Relaxed structures from a DFT study of Si(CH3)2(OC(CH3)(CHC(CH3)(O))) adsorbed on Ru(0001)

They can include metastable forms and reference structures, such as a clean host or a free molecule. Learned potentials proposed many of the starting structures, and made any amorphous part.

A slab (C7H13O2Ru100Si), relaxed in rev-vdW-DF2 with the first 50 atoms held:
123
Lattice="13.5531 0 0 -6.7765 11.7373 0 0 0 25" pbc="T T F"
Ru 0 1.565 6
Ru 2.711 1.565 6
Ru 5.421 1.565 6
Ru 8.132 1.565 6
Ru 10.842 1.565 6
Ru -1.355 3.912 6
Ru 1.355 3.912 6
Ru 4.066 3.912 6
Ru 6.777 3.912 6
Ru 9.487 3.912 6
Ru -2.711 6.26 6
Ru 0 6.26 6
Ru 2.711 6.26 6
Ru 5.421 6.26 6
Ru 8.132 6.26 6
Ru -4.066 8.607 6
Ru -1.355 8.607 6
Ru 1.355 8.607 6
Ru 4.066 8.607 6
Ru 6.776 8.607 6
Ru -5.421 10.955 6
Ru -2.711 10.955 6
Ru 0 10.955 6
Ru 2.711 10.955 6
Ru 5.421 10.955 6
Ru 1.355 0.782 8.138
Ru 4.066 0.782 8.138
Ru 6.777 0.782 8.138
Ru 9.487 0.782 8.138
Ru 12.198 0.782 8.138
Ru 0 3.13 8.138
Ru 2.711 3.13 8.138
Ru 5.421 3.13 8.138
Ru 8.132 3.13 8.138
Ru 10.843 3.13 8.138
Ru -1.355 5.477 8.138
Ru 1.355 5.477 8.138
Ru 4.066 5.477 8.138
Ru 6.777 5.477 8.138
Ru 9.487 5.477 8.138
Ru -2.711 7.825 8.138
Ru 0 7.825 8.138
Ru 2.711 7.825 8.138
Ru 5.421 7.825 8.138
Ru 8.132 7.825 8.138
Ru -4.066 10.172 8.138
Ru -1.355 10.172 8.138
Ru 1.355 10.172 8.138
Ru 4.066 10.172 8.138
Ru 6.777 10.172 8.138
Ru -5.441 10.965 10.241
Ru -2.703 10.964 10.243
Ru -0.005 1.571 10.27
Ru 2.707 1.568 10.269
Ru 5.425 1.565 10.277
Ru 8.132 1.567 10.274
Ru 10.841 1.568 10.276
Ru -1.356 3.915 10.28
Ru 1.356 3.913 10.277
Ru 4.065 3.912 10.274
Ru 6.776 3.916 10.277
Ru 9.486 3.915 10.28
Ru -2.714 6.26 10.286
Ru 0.001 6.259 10.276
Ru 2.709 6.251 10.275
Ru 5.422 6.259 10.261
Ru 8.13 6.256 10.282
Ru -4.071 8.611 10.281
Ru -1.351 8.611 10.279
Ru 1.36 8.614 10.269
Ru 4.069 8.605 10.283
Ru 6.779 8.608 10.285
Ru -0.004 10.956 10.263
Ru 2.715 10.963 10.274
Ru 5.413 10.951 10.284
Ru 1.35 0.792 12.332
Ru 4.064 0.786 12.332
Ru 6.759 0.803 12.334
Ru 9.501 0.809 12.333
Ru 12.204 0.786 12.336
Ru -0.002 3.13 12.34
Ru 2.715 3.122 12.34
Ru 5.422 3.12 12.34
Ru 8.129 3.125 12.344
Ru 10.845 3.133 12.345
Ru -1.356 5.445 12.337
Ru 1.359 5.437 12.333
Ru 6.75 5.447 12.333
Ru 9.494 5.428 12.335
Ru 4.08 5.462 12.337
Ru 2.753 7.783 12.342
Ru 5.415 7.825 12.328
Ru -4.101 10.22 12.314
Ru 4.098 10.187 12.335
Ru 6.753 10.192 12.34
Ru -2.711 7.832 12.367
Ru 0.024 7.816 12.387
Ru 8.126 7.806 12.409
Ru -1.385 10.153 12.391
Ru 1.367 10.195 12.354
H 7.805 6.932 14.218
C -1.443 9.331 14.427
O 1.429 9.936 14.383
H 2.995 7.72 14.542
C -0.343 8.318 14.512
O -2.655 8.52 14.549
Si -4.263 9.227 14.466
C 1.028 8.692 14.572
C 8.273 7.673 14.939
H -0.609 7.38 15.014
C 2.059 7.767 15.161
H 1.686 6.748 15.314
H -2.133 11.205 15.313
H -0.389 10.899 15.443
H 8.964 7.036 15.517
C -1.38 10.426 15.479
H 7.43 7.998 15.564
H -4.196 11.367 15.816
C -4.633 10.367 15.924
H -5.728 10.484 15.958
H 2.4 8.2 16.119
H -1.526 9.988 16.485
H -4.299 9.919 16.875

A slab (C7H13O2Ru100Si), relaxed in rev-vdW-DF2 with the first 50 atoms held:
123
Lattice="13.5531 0 0 -6.7765 11.7373 0 0 0 25" pbc="T T F"
Ru 0 1.565 6
Ru 2.711 1.565 6
Ru 5.421 1.565 6
Ru 8.132 1.565 6
Ru 10.842 1.565 6
Ru -1.355 3.912 6
Ru 1.355 3.912 6
Ru 4.066 3.912 6
Ru 6.777 3.912 6
Ru 9.487 3.912 6
Ru -2.711 6.26 6
Ru 0 6.26 6
Ru 2.711 6.26 6
Ru 5.421 6.26 6
Ru 8.132 6.26 6
Ru -4.066 8.607 6
Ru -1.355 8.607 6
Ru 1.355 8.607 6
Ru 4.066 8.607 6
Ru 6.776 8.607 6
Ru -5.421 10.955 6
Ru -2.711 10.955 6
Ru 0 10.955 6
Ru 2.711 10.955 6
Ru 5.421 10.955 6
Ru 1.355 0.782 8.138
Ru 4.066 0.782 8.138
Ru 6.777 0.782 8.138
Ru 9.487 0.782 8.138
Ru 12.198 0.782 8.138
Ru 0 3.13 8.138
Ru 2.711 3.13 8.138
Ru 5.421 3.13 8.138
Ru 8.132 3.13 8.138
Ru 10.843 3.13 8.138
Ru -1.355 5.477 8.138
Ru 1.355 5.477 8.138
Ru 4.066 5.477 8.138
Ru 6.777 5.477 8.138
Ru 9.487 5.477 8.138
Ru -2.711 7.825 8.138
Ru 0 7.825 8.138
Ru 2.711 7.825 8.138
Ru 5.421 7.825 8.138
Ru 8.132 7.825 8.138
Ru -4.066 10.172 8.138
Ru -1.355 10.172 8.138
Ru 1.355 10.172 8.138
Ru 4.066 10.172 8.138
Ru 6.777 10.172 8.138
Ru 5.429 1.569 10.244
Ru -0.009 1.575 10.274
Ru 2.696 1.57 10.254
Ru 8.139 1.565 10.285
Ru 10.842 1.562 10.271
Ru -1.356 3.915 10.284
Ru 1.363 3.907 10.288
Ru 4.058 3.916 10.262
Ru 6.791 3.929 10.284
Ru 9.487 3.917 10.289
Ru -2.711 6.262 10.283
Ru 0.001 6.26 10.278
Ru 2.7 6.261 10.27
Ru 5.414 6.262 10.262
Ru 8.137 6.269 10.25
Ru -4.066 8.613 10.292
Ru -1.353 8.6 10.278
Ru 1.354 8.609 10.271
Ru 4.063 8.612 10.273
Ru 6.779 8.605 10.273
Ru -2.71 10.939 10.257
Ru -5.423 10.956 10.275
Ru 0.001 10.959 10.273
Ru 2.712 10.958 10.277
Ru 5.418 10.957 10.273
Ru 6.787 0.737 12.32
Ru 4.092 0.769 12.301
Ru 9.505 0.762 12.34
Ru 12.192 0.782 12.339
Ru -0.019 3.14 12.335
Ru 5.416 3.113 12.324
Ru 10.867 3.125 12.338
Ru -1.361 5.478 12.346
Ru 1.341 5.488 12.34
Ru 4.044 5.53 12.319
Ru 9.502 5.497 12.339
Ru -2.71 7.827 12.343
Ru 0.003 7.823 12.344
Ru 2.712 7.832 12.337
Ru 5.42 7.825 12.338
Ru 8.117 7.819 12.343
Ru 6.733 10.145 12.333
Ru -1.324 10.156 12.333
Ru 1.351 10.171 12.341
Ru 4.063 10.166 12.341
Ru 1.335 0.725 12.358
Ru 8.151 3.123 12.393
Ru 6.77 5.496 12.377
Ru -4.088 10.2 12.399
Ru 2.738 3.15 12.487
O -4.44 11.67 14.068
C 3.429 0.792 14.329
H 8.427 2.583 14.373
C 2.931 2.187 14.49
O 5.11 3.235 14.495
Si 6.48 4.429 14.504
C 3.708 3.377 14.563
H 1.932 2.261 14.942
H 3.567 5.51 14.991
C 7.832 3.221 15.091
H -2.115 10.952 15.141
C 4.357 0.242 15.389
C 3.215 4.542 15.382
H 2.117 4.563 15.377
H 5.256 0.867 15.475
H 8.593 3.797 15.64
H 7.372 2.475 15.761
H 5.496 6.355 15.816
C 6.25 5.576 15.983
H 7.218 6.081 16.134
H 3.84 0.225 16.367
H 3.568 4.441 16.424
H 6.006 5.014 16.9
